Relaxed surfaces of WTc2H (Immm)

Miller indices refer to the conventional cell with roughly a = 2.8 Å, b = 4.0 Å, c = 8.3 Å. A slab's termination, or an adsorbate's site, needn't be the most stable one. Unless it was free, the lattice is the bulk crystal's, which may come from another functional.

A (013) slab (14 H, 28 Tc and 14 W atoms), relaxed in r2SCAN+rVV10:
56
Lattice="5.5313 0 0 1.3828 7.3084 0 0 0 30.6963" pbc="T T F"
H 5.527 4.876 7.576
Tc 2.76 1.783 8.587
Tc 5.529 1.793 8.566
Tc 1.427 4.141 8.605
Tc 4.101 4.133 8.609
W 2.765 6.561 8.603
W 5.527 6.576 8.579
H 4.157 0.937 9.575
H 1.363 0.952 9.584
W 1.375 2.584 10.725
W 4.147 2.58 10.727
Tc 2.763 5.042 10.718
Tc 5.529 5.052 10.687
Tc 2.759 0.074 10.786
Tc 5.529 0.079 10.791
H 1.375 4.201 11.955
H 4.153 4.199 11.952
Tc 1.383 1.049 13.026
Tc 4.15 1.051 13.026
Tc 2.764 3.403 13.136
Tc 5.53 3.401 13.141
W 1.382 5.871 13.086
W 4.151 5.871 13.088
H 2.767 0.227 14.191
H 5.531 0.222 14.193
W 2.766 1.862 15.349
W 5.531 1.86 15.347
Tc 1.384 4.326 15.307
Tc 4.148 4.326 15.307
Tc 2.765 6.705 15.389
Tc 5.531 6.705 15.389
H 2.766 3.5 16.503
H 5.53 3.496 16.505
Tc 2.767 0.322 17.556
Tc 5.532 0.32 17.56
W 2.767 5.16 17.61
W 5.529 5.16 17.608
Tc 1.383 2.674 17.671
Tc 4.147 2.672 17.671
H 2.773 6.83 18.741
H 5.527 6.832 18.745
Tc 2.768 3.643 19.906
Tc 5.538 3.648 19.91
W 1.391 1.138 19.972
W 4.15 1.143 19.97
Tc 1.385 5.989 19.979
Tc 4.15 5.978 20.009
H 1.402 2.77 21.113
H 4.14 2.785 21.121
Tc 2.768 1.929 22.131
Tc 5.537 1.94 22.11
W 1.383 4.47 22.094
W 4.153 4.455 22.118
Tc 2.721 6.889 22.091
Tc 5.579 6.898 22.087
H 4.153 6.155 23.12

A (013) slab (7 H, 14 Tc and 7 W atoms), relaxed in r2SCAN+rVV10 with the first 12 atoms held:
28
Lattice="2.7656 0 0 1.3828 7.3084 0 0 0 29.6089" pbc="T T F"
Tc 2.766 5.051 11.929
Tc 2.766 0.106 12.034
W 1.383 2.578 11.981
H 1.383 4.226 13.121
Tc 1.383 1.038 14.208
Tc 2.766 3.402 14.313
W 1.383 5.874 14.261
H 2.766 0.213 15.4
W 2.766 1.861 16.54
Tc 1.383 4.334 16.488
Tc 2.766 6.697 16.592
H 2.766 3.509 17.68
Tc 1.382 0.86 7.53
W 2.762 3.249 7.497
Tc 1.379 5.808 7.467
H 2.761 4.957 8.477
Tc 2.764 1.752 9.622
W 2.762 6.593 9.624
Tc 1.378 4.086 9.69
H 1.383 0.902 10.857
Tc 2.767 0.344 18.834
Tc 1.383 2.687 18.941
W 2.767 5.151 18.888
H 2.767 6.796 20.041
W 1.384 1.152 21.042
Tc 2.766 3.617 21.043
Tc 1.384 5.944 21.034
H 1.382 2.856 22.079

A (110) slab (14 H, 28 Tc and 14 W atoms), relaxed in r2SCAN+rVV10:
56
Lattice="4.8688 0 0 0 8.3148 0 0 0 30.673" pbc="T T F"
H 0.826 4.157 7.529
W 1.655 0 8.593
Tc 3.958 1.424 8.593
Tc 1.545 2.689 8.577
W 4.045 4.157 8.561
Tc 1.545 5.626 8.577
Tc 3.958 6.891 8.593
H 4.791 0 9.558
H 2.37 4.157 9.566
Tc 0.742 1.442 10.706
Tc 3.167 2.714 10.707
W 0.716 4.157 10.748
Tc 3.167 5.6 10.707
Tc 0.742 6.873 10.706
W 3.176 0 10.791
H 1.515 0 11.932
H 3.943 4.157 11.912
W 4.722 0 13.092
Tc 2.275 1.456 13.074
Tc 4.7 2.704 13.068
W 2.276 4.157 13.074
Tc 4.7 5.611 13.068
Tc 2.275 6.859 13.074
H 3.05 0 14.202
H 0.616 4.157 14.194
W 1.42 0 15.347
Tc 3.849 1.452 15.339
Tc 1.415 2.705 15.334
W 3.844 4.157 15.326
Tc 1.415 5.61 15.334
Tc 3.849 6.863 15.339
H 4.649 0 16.479
H 2.214 4.157 16.471
W 2.989 0 17.599
Tc 0.564 1.453 17.605
Tc 2.989 2.701 17.599
W 0.542 4.157 17.581
Tc 2.989 5.613 17.599
Tc 0.564 6.861 17.605
H 3.75 4.157 18.741
H 1.322 0 18.761
W 4.548 0 19.925
W 2.088 4.157 19.882
Tc 2.098 1.443 19.966
Tc 4.523 2.715 19.967
Tc 4.523 5.6 19.967
Tc 2.098 6.872 19.966
H 2.894 0 21.107
H 0.473 4.157 21.115
W 1.219 0 22.112
Tc 3.719 1.468 22.096
Tc 1.307 2.734 22.08
W 3.609 4.157 22.08
Tc 1.307 5.581 22.08
Tc 3.719 6.846 22.096
H 4.438 0 23.144

A (001) slab (8 H, 16 Tc and 8 W atoms), relaxed in r2SCAN+rVV10:
32
Lattice="2.7656 0 0 0 8.0142 0 0 0 31.3697" pbc="T T F"
H 0 1.928 7.563
W 0 7.907 7.669
Tc 1.383 2.053 8.819
Tc 1.383 5.977 8.896
Tc 0 3.985 10.044
Tc 0 0.034 10.072
W 1.383 2.03 11.497
H 1.383 4.024 11.499
W 1.383 6.016 11.509
H 1.383 0.021 11.645
Tc 0 4.024 12.948
Tc 0 0.016 13.018
Tc 1.383 2.022 14.244
Tc 1.383 6.019 14.243
W 0 0.014 15.674
H 0 2.016 15.677
W 0 4.021 15.696
H 0 6.023 15.692
Tc 1.383 2.012 17.127
Tc 1.383 6.029 17.126
Tc 0 0.017 18.422
Tc 0 4.023 18.351
H 1.383 4.028 19.724
H 1.383 0.017 19.871
W 1.383 2.009 19.86
W 1.383 6.037 19.873
Tc 0 4.041 21.297
Tc 0 7.992 21.326
Tc 1.383 1.97 22.474
Tc 1.383 6.06 22.551
W 0 3.9 23.7
H 0 5.935 23.806

A (012) slab (8 H, 16 Tc and 8 W atoms), relaxed in r2SCAN+rVV10:
32
Lattice="2.7656 0 0 0 11.5484 0 0 0 25.7115" pbc="T T F"
Tc 0 7.6 7.528
H 0 4.034 7.901
W 1.383 9.874 7.951
Tc 0 0.809 8.383
Tc 1.383 3.125 8.817
W 0 5.546 9.184
H 1.383 11.361 9.212
Tc 1.383 8.004 9.721
Tc 0 10.274 10.241
W 1.383 1.205 10.645
H 0 6.93 10.683
Tc 0 3.584 11.059
Tc 1.383 5.867 11.668
H 1.383 2.548 12.153
W 0 8.312 12.18
Tc 1.383 10.781 12.602
Tc 0 1.521 13.109
W 1.383 3.989 13.532
H 0 9.753 13.559
Tc 0 6.434 14.044
Tc 1.383 8.717 14.653
H 1.383 5.371 15.029
W 0 11.097 15.067
Tc 1.383 2.027 15.471
Tc 0 4.297 15.991
H 0 0.94 16.499
W 1.383 6.755 16.527
Tc 0 9.176 16.895
Tc 1.383 11.492 17.328
W 0 2.427 17.761
H 1.383 8.267 17.81
Tc 1.383 4.701 18.183
